Relaxed structures from a DFT study of these cases:
- O in place of one Rh atom 0.2 Å below the Al/Rh-terminated RhAl(110) surface
- O in place of one Rh atom 2.3 Å below the Al/Rh-terminated RhAl(110) surface
- O in place of one Rh atom 4.3 Å below the Al/Rh-terminated RhAl(110) surface

They can include metastable forms, forms that only their symmetry keeps from distorting, and reference structures, such as a clean host or a free molecule. Many lattices were held, and may come from another functional. Learned potentials proposed many of the starting structures, and made any amorphous part.

A slab (36 Al, 1 O and 35 Rh atoms), relaxed in rev-vdW-DF2 with the first 24 atoms held:
72
Lattice="8.9631 0 0 -2.9877 8.4505 0 0 0 24.1" pbc="T T F"
Rh 4.482 0 5.5
Al 1.992 0.704 5.5
Rh -0.498 1.408 5.5
Al 5.975 2.113 5.5
Rh 3.486 2.817 5.5
Al 0.996 3.521 5.5
Rh -1.494 4.225 5.5
Al 4.979 4.929 5.5
Rh 2.49 5.634 5.5
Al 0 6.338 5.5
Rh -2.49 7.042 5.5
Al 3.984 7.746 5.5
Al 0 0 7.613
Rh 6.473 0.704 7.613
Al 3.984 1.408 7.613
Rh 1.494 2.113 7.613
Al -0.996 2.817 7.613
Rh 5.477 3.521 7.613
Al 2.988 4.225 7.613
Rh 0.498 4.929 7.613
Al -1.992 5.634 7.613
Rh 4.482 6.338 7.613
Al 1.992 7.042 7.613
Rh -0.498 7.746 7.613
Al 1.993 0.699 9.723
Rh -0.496 1.408 9.717
Al 5.973 2.111 9.709
Rh 3.475 2.812 9.709
Al 0.992 3.529 9.718
Rh -1.491 4.229 9.722
Al 4.98 4.929 9.708
Rh 2.487 5.637 9.722
Al 0.001 6.338 9.721
Rh -2.481 7.043 9.713
Al 3.986 7.748 9.711
Rh 1.493 8.448 9.72
Rh 6.471 0.702 11.818
Al 3.98 1.397 11.839
Rh 1.49 2.122 11.819
Al 7.965 2.818 11.823
Rh 5.462 3.512 11.798
Al 2.986 4.226 11.821
Rh 0.498 4.939 11.839
Rh 4.501 6.345 11.804
Rh -0.5 7.738 11.834
Al -2.98 8.443 11.842
Al -1.989 5.636 11.85
Al 1.99 7.045 11.853
Al 1.975 0.751 13.917
Rh 8.446 1.409 13.889
Rh 3.497 2.835 13.893
Rh -1.476 4.213 13.88
Rh 2.491 5.616 13.885
Rh -2.463 7.035 13.943
Rh 1.465 8.424 13.925
Al 5.958 2.101 13.967
Al 0.976 3.572 14.018
Al 5 4.944 13.95
Al 3.98 7.737 13.962
Al 0.018 6.287 14.133
Rh 1.467 2.177 15.94
Rh 6.416 0.659 15.966
Rh 5.568 3.575 15.955
Rh 4.427 6.316 15.963
Rh -0.607 8.071 15.995
Al 7.952 2.738 16.098
Al 3.036 4.188 16.095
Al -1.818 5.637 16.087
Al 1.871 6.914 16.081
Al 8.881 0.013 16.153
Al 4.017 1.516 16.165
O 0.111 6.042 16.185

A slab (36 Al, 1 O and 35 Rh atoms), relaxed in rev-vdW-DF2 with the first 24 atoms held:
72
Lattice="8.9631 0 0 -2.9877 8.4505 0 0 0 24.1" pbc="T T F"
Rh 4.482 0 5.5
Al 1.992 0.704 5.5
Rh -0.498 1.408 5.5
Al 5.975 2.113 5.5
Rh 3.486 2.817 5.5
Al 0.996 3.521 5.5
Rh -1.494 4.225 5.5
Al 4.979 4.929 5.5
Rh 2.49 5.634 5.5
Al 0 6.338 5.5
Rh -2.49 7.042 5.5
Al 3.984 7.746 5.5
Al 0 0 7.613
Rh 6.473 0.704 7.613
Al 3.984 1.408 7.613
Rh 1.494 2.113 7.613
Al -0.996 2.817 7.613
Rh 5.477 3.521 7.613
Al 2.988 4.225 7.613
Rh 0.498 4.929 7.613
Al -1.992 5.634 7.613
Rh 4.482 6.338 7.613
Al 1.992 7.042 7.613
Rh -0.498 7.746 7.613
Al 1.99 0.703 9.721
Rh -0.496 1.408 9.725
Al 5.974 2.111 9.709
Rh 3.478 2.814 9.711
Al 0.994 3.524 9.717
Rh -1.492 4.225 9.725
Al 4.98 4.93 9.708
Rh 2.492 5.635 9.718
Al 0.001 6.335 9.716
Rh -2.485 7.044 9.716
Al 3.987 7.747 9.711
Rh 1.493 8.449 9.718
Rh 6.472 0.703 11.82
Al 3.976 1.406 11.829
Rh 1.493 2.119 11.83
Al 7.966 2.817 11.842
Rh 5.456 3.513 11.802
Al 2.983 4.226 11.834
Rh 0.508 4.934 11.829
Al -1.989 5.633 11.84
Rh 4.493 6.341 11.813
Al 1.992 7.039 11.834
Rh -0.5 7.737 11.826
Al 0.004 0 11.855
Al 1.985 0.7 13.939
Rh -0.497 1.418 13.92
Rh 3.475 2.819 13.899
Rh -1.489 4.225 13.873
Rh 2.466 5.628 13.903
Rh -2.483 7.03 13.931
Rh 1.488 8.439 13.892
Al 5.968 2.11 13.953
Al 0.967 3.562 14.036
Al 4.981 4.931 13.952
Al 0.007 6.285 14.046
Al 3.996 7.75 13.961
Rh 1.498 2.093 15.942
Rh 5.401 3.488 15.933
Rh 4.436 6.32 15.949
Rh -0.497 7.769 15.946
Rh 6.484 0.721 15.952
Al 3.985 1.408 16.145
Al 2.984 4.19 16.072
Al 1.995 7.094 16.082
Al -0.93 2.814 16.18
Al -1.973 5.69 16.176
Al 5.951 8.432 16.169
O 7.262 4.163 17.06

A slab (36 Al, 1 O and 35 Rh atoms), relaxed in rev-vdW-DF2 with the first 24 atoms held:
72
Lattice="8.9631 0 0 -2.9877 8.4505 0 0 0 24.1" pbc="T T F"
Rh 4.482 0 5.5
Al 1.992 0.704 5.5
Rh -0.498 1.408 5.5
Al 5.975 2.113 5.5
Rh 3.486 2.817 5.5
Al 0.996 3.521 5.5
Rh -1.494 4.225 5.5
Al 4.979 4.929 5.5
Rh 2.49 5.634 5.5
Al 0 6.338 5.5
Rh -2.49 7.042 5.5
Al 3.984 7.746 5.5
Al 0 0 7.613
Rh 6.473 0.704 7.613
Al 3.984 1.408 7.613
Rh 1.494 2.113 7.613
Al -0.996 2.817 7.613
Rh 5.477 3.521 7.613
Al 2.988 4.225 7.613
Rh 0.498 4.929 7.613
Al -1.992 5.634 7.613
Rh 4.482 6.338 7.613
Al 1.992 7.042 7.613
Rh -0.498 7.746 7.613
Al 2.004 0.71 9.722
Rh -0.497 1.418 9.724
Al 5.96 2.106 9.733
Rh 3.478 2.822 9.734
Al 0.997 3.528 9.715
Rh 7.449 4.208 9.7
Al 4.982 4.911 9.682
Al 0.01 6.332 9.713
Rh -2.446 7.058 9.684
Al 3.98 7.766 9.682
Rh 1.496 8.443 9.732
Rh 2.492 5.634 9.755
Rh 4.643 6.399 11.641
Al 0.036 0.031 11.832
Rh 6.467 0.662 11.837
Rh 1.501 2.13 11.836
Al 7.942 2.804 11.842
Rh 5.44 3.546 11.84
Rh 0.465 4.909 11.813
Al -1.963 5.627 11.826
Rh -0.47 7.741 11.837
Al 3.992 1.41 11.855
Al 2.957 4.301 11.963
Al 2.016 6.964 11.959
O 3.256 5.904 13.201
Rh 4.453 0 13.929
Rh 8.437 1.389 13.896
Rh 3.452 2.794 13.93
Rh 7.431 4.223 13.892
Rh 6.442 7.026 13.884
Al 1.956 0.687 13.962
Al 5.955 2.106 13.952
Al 0.97 3.546 13.973
Al 4.842 4.968 13.996
Al 0.02 6.302 13.974
Al 3.911 7.635 13.995
Rh 6.442 0.667 15.949
Rh 5.435 3.531 15.943
Rh 1.487 2.119 15.956
Rh 0.477 4.914 15.982
Rh -0.496 7.732 15.951
Al 0.007 0.006 16.116
Al 7.926 2.795 16.092
Al 6.962 5.629 16.101
Rh 4.51 6.352 16.063
Al 3.969 1.401 16.195
Al 2.962 4.247 16.186
Al 1.986 7.005 16.183

A slab (36 Al, 1 O and 35 Rh atoms), relaxed in rev-vdW-DF2 with the first 24 atoms held:
72
Lattice="8.9631 0 0 -2.9877 8.4505 0 0 0 24.1" pbc="T T F"
Rh 4.482 0 5.5
Al 1.992 0.704 5.5
Rh -0.498 1.408 5.5
Al 5.975 2.113 5.5
Rh 3.486 2.817 5.5
Al 0.996 3.521 5.5
Rh -1.494 4.225 5.5
Al 4.979 4.929 5.5
Rh 2.49 5.634 5.5
Al 0 6.338 5.5
Rh -2.49 7.042 5.5
Al 3.984 7.746 5.5
Al 0 0 7.613
Rh 6.473 0.704 7.613
Al 3.984 1.408 7.613
Rh 1.494 2.113 7.613
Al -0.996 2.817 7.613
Rh 5.477 3.521 7.613
Al 2.988 4.225 7.613
Rh 0.498 4.929 7.613
Al -1.992 5.634 7.613
Rh 4.482 6.338 7.613
Al 1.992 7.042 7.613
Rh -0.498 7.746 7.613
Al 2.003 0.703 9.723
Rh 8.464 1.405 9.715
Al 5.967 2.102 9.722
Rh 3.479 2.827 9.719
Al 0.993 3.521 9.705
Rh 7.445 4.212 9.689
Al 4.979 4.932 9.704
Rh 2.491 5.638 9.738
Al 0.004 6.338 9.721
Rh -2.462 7.053 9.691
Al 3.985 7.747 9.721
Rh 1.497 8.441 9.727
Rh 6.456 0.68 11.838
Al 3.971 1.443 11.811
Rh 1.481 2.12 11.814
Al 7.948 2.806 11.828
Rh 5.472 3.536 11.812
Rh 0.474 4.898 11.782
Al -1.973 5.641 11.821
Rh 4.526 6.336 11.785
Rh -0.466 7.741 11.843
Al -2.983 8.445 11.83
Al 2.967 4.282 11.908
Al 2.024 6.958 11.978
Rh 4.4 0.251 13.918
Rh 8.445 1.391 13.887
Rh 3.459 2.873 13.897
Rh -1.485 4.236 13.881
Rh -2.472 7.032 13.887
Al 1.954 0.719 13.956
Al 5.989 2.159 13.954
Al 1.014 3.556 13.96
Al 4.926 4.951 13.962
Al 0.144 6.286 13.974
O 2.125 6.676 13.968
Al 3.922 7.614 13.973
Rh 6.452 0.663 15.933
Rh -0.464 7.73 15.93
Rh 1.471 2.111 15.961
Rh 5.493 3.54 15.953
Rh 0.465 4.856 16.01
Rh 4.559 6.32 16.014
Al 2.038 6.908 16.002
Al 0.01 0.001 16.083
Al 7.937 2.776 16.094
Al 2.989 4.231 16.122
Al -1.956 5.635 16.088
Al 3.968 1.455 16.158

A slab (36 Al, 1 O and 35 Rh atoms), relaxed in rev-vdW-DF2 with the first 24 atoms held:
72
Lattice="8.9631 0 0 -2.9877 8.4505 0 0 0 24.1" pbc="T T F"
Rh 4.482 0 5.5
Al 1.992 0.704 5.5
Rh -0.498 1.408 5.5
Al 5.975 2.113 5.5
Rh 3.486 2.817 5.5
Al 0.996 3.521 5.5
Rh -1.494 4.225 5.5
Al 4.979 4.929 5.5
Rh 2.49 5.634 5.5
Al 0 6.338 5.5
Rh -2.49 7.042 5.5
Al 3.984 7.746 5.5
Al 0 0 7.613
Rh 6.473 0.704 7.613
Al 3.984 1.408 7.613
Rh 1.494 2.113 7.613
Al -0.996 2.817 7.613
Rh 5.477 3.521 7.613
Al 2.988 4.225 7.613
Rh 0.498 4.929 7.613
Al -1.992 5.634 7.613
Rh 4.482 6.338 7.613
Al 1.992 7.042 7.613
Rh -0.498 7.746 7.613
Al 1.999 0.708 9.715
Rh -0.498 1.408 9.721
Al 5.968 2.109 9.715
Rh 3.487 2.824 9.724
Al 0.996 3.523 9.707
Rh 7.453 4.219 9.709
Al 4.977 4.932 9.709
Rh 2.49 5.634 9.733
Al 0.003 6.336 9.709
Rh -2.474 7.048 9.708
Al 3.983 7.744 9.708
Rh 1.492 8.443 9.724
Al 0.008 0.002 11.829
Rh 6.465 0.689 11.815
Al 3.983 1.408 11.836
Rh 1.502 2.128 11.815
Al 7.959 2.814 11.829
Rh 5.467 3.529 11.828
Rh 0.496 4.927 11.81
Al -1.992 5.634 11.828
Rh 4.483 6.34 11.81
Rh -0.488 7.738 11.828
Al 2.97 4.275 11.901
Al 2.009 6.992 11.901
Al 1.989 0.703 13.934
Rh -0.498 1.408 13.874
Al 5.977 2.113 13.934
Rh 3.476 2.831 13.899
Rh -1.487 4.23 13.884
Rh 6.466 7.037 13.884
Rh 1.503 8.436 13.899
Al 1.015 3.56 13.954
Al 4.927 4.949 13.955
Al 0.052 6.317 13.955
Al 3.964 7.706 13.954
Rh 6.469 0.709 15.929
Rh 1.498 2.107 15.929
Rh 5.474 3.513 15.924
Rh -0.495 7.753 15.924
Rh 0.4 4.888 15.957
Rh 4.579 6.379 15.957
Al 0.02 0.017 16.108
Al 7.947 2.799 16.107
Al -1.992 5.633 16.08
Al 3.983 1.408 16.195
Al 3.045 4.069 16.167
Al 1.935 7.197 16.167
O 2.489 5.633 16.821

A slab (36 Al, 1 O and 35 Rh atoms), relaxed in rev-vdW-DF2 with the first 24 atoms held:
72
Lattice="8.9631 0 0 -2.9877 8.4505 0 0 0 24.1" pbc="T T F"
Rh 4.482 0 5.5
Al 1.992 0.704 5.5
Rh -0.498 1.408 5.5
Al 5.975 2.113 5.5
Rh 3.486 2.817 5.5
Al 0.996 3.521 5.5
Rh -1.494 4.225 5.5
Al 4.979 4.929 5.5
Rh 2.49 5.634 5.5
Al 0 6.338 5.5
Rh -2.49 7.042 5.5
Al 3.984 7.746 5.5
Al 0 0 7.613
Rh 6.473 0.704 7.613
Al 3.984 1.408 7.613
Rh 1.494 2.113 7.613
Al -0.996 2.817 7.613
Rh 5.477 3.521 7.613
Al 2.988 4.225 7.613
Rh 0.498 4.929 7.613
Al -1.992 5.634 7.613
Rh 4.482 6.338 7.613
Al 1.992 7.042 7.613
Rh -0.498 7.746 7.613
Al 1.993 0.704 9.696
Rh -0.5 1.413 9.719
Al 5.961 2.106 9.722
Rh 3.474 2.824 9.728
Rh 7.451 4.219 9.701
Al 4.972 4.933 9.724
Rh 2.507 5.641 9.678
Rh -2.485 7.036 9.72
Al 3.986 7.742 9.725
Rh 1.488 8.437 9.727
Al 0.976 3.563 9.757
Al 0.011 6.294 9.757
Rh 6.464 0.695 11.821
Al 3.983 1.41 11.85
Rh 1.486 2.096 11.79
Al -0.986 2.867 11.822
Rh 5.466 3.528 11.822
Al 2.863 4.273 11.845
Al -1.941 5.601 11.828
Rh 4.457 6.324 11.839
Al 1.928 6.93 11.844
Rh -0.51 7.757 11.791
Al 5.959 8.441 11.831
O 1.261 5.204 12.674
Al 0.978 3.596 13.846
Al 2.02 0.714 13.942
Rh -0.474 1.441 13.87
Rh 3.471 2.857 13.881
Rh 7.423 4.193 13.916
Al 0.029 6.266 13.852
Rh -2.443 7.038 13.868
Rh 1.514 8.411 13.887
Al 5.959 2.104 13.96
Al 5.033 4.93 14.001
Al 4.058 7.792 13.981
Rh 2.706 5.722 14.152
Rh 1.509 2.155 15.911
Rh 0.524 4.935 15.911
Rh -0.468 7.719 15.917
Rh 6.488 0.727 15.96
Rh 5.444 3.487 16.004
Rh 4.594 6.379 16.045
Al 0.05 0.047 16.099
Al 3.968 1.386 16.118
Al -0.984 2.839 16.136
Al -1.945 5.596 16.133
Al 3.01 4.231 16.205
Al 2.021 7.073 16.209

A slab (36 Al, 1 O and 35 Rh atoms), relaxed in rev-vdW-DF2 with the first 24 atoms held:
72
Lattice="8.9631 0 0 -2.9877 8.4505 0 0 0 24.1" pbc="T T F"
Rh 4.482 0 5.5
Al 1.992 0.704 5.5
Rh -0.498 1.408 5.5
Al 5.975 2.113 5.5
Rh 3.486 2.817 5.5
Al 0.996 3.521 5.5
Rh -1.494 4.225 5.5
Al 4.979 4.929 5.5
Rh 2.49 5.634 5.5
Al 0 6.338 5.5
Rh -2.49 7.042 5.5
Al 3.984 7.746 5.5
Al 0 0 7.613
Rh 6.473 0.704 7.613
Al 3.984 1.408 7.613
Rh 1.494 2.113 7.613
Al -0.996 2.817 7.613
Rh 5.477 3.521 7.613
Al 2.988 4.225 7.613
Rh 0.498 4.929 7.613
Al -1.992 5.634 7.613
Rh 4.482 6.338 7.613
Al 1.992 7.042 7.613
Rh -0.498 7.746 7.613
Rh 7.305 4.164 9.563
Al 1.989 0.704 9.719
Rh -0.483 1.444 9.734
Al 5.947 2.077 9.729
Rh 3.469 2.824 9.735
Al 4.955 4.94 9.727
Rh 2.54 5.661 9.695
Rh -2.455 7.024 9.736
Al 4.012 7.763 9.726
Rh 1.49 8.434 9.731
Al 0.984 3.606 9.823
Al 0.04 6.264 9.824
O -0.222 4.671 11.044
Al 0.023 0.008 11.829
Rh 6.503 0.72 11.829
Al 4.021 1.426 11.843
Rh 1.533 2.109 11.841
Rh 5.519 3.542 11.829
Al 2.956 4.264 11.85
Rh 4.514 6.34 11.832
Al 2.003 7 11.846
Rh -0.466 7.776 11.84
Al -0.9 2.938 11.857
Al -1.836 5.6 11.858
Rh 4.506 -0.001 13.892
Rh -0.469 1.434 13.885
Rh 3.494 2.831 13.895
Al 1.011 3.564 13.937
Rh 2.536 5.653 13.92
Al 0.042 6.317 13.933
Rh -2.449 7.043 13.882
Al 2.014 0.713 13.984
Al 5.982 2.126 13.976
Rh 7.459 4.22 13.973
Al 5.005 4.931 13.987
Al 4.024 7.761 13.971
Rh 6.497 0.716 15.962
Rh 1.512 2.136 15.965
Rh 5.453 3.512 16.013
Rh 0.52 4.942 15.954
Rh 4.534 6.358 15.989
Rh -0.474 7.738 15.962
Al 0.035 0.022 16.116
Al 3.99 1.402 16.128
Al 2.999 4.243 16.146
Al 2.02 7.053 16.142
Al -0.98 2.822 16.159
Al -1.969 5.637 16.157
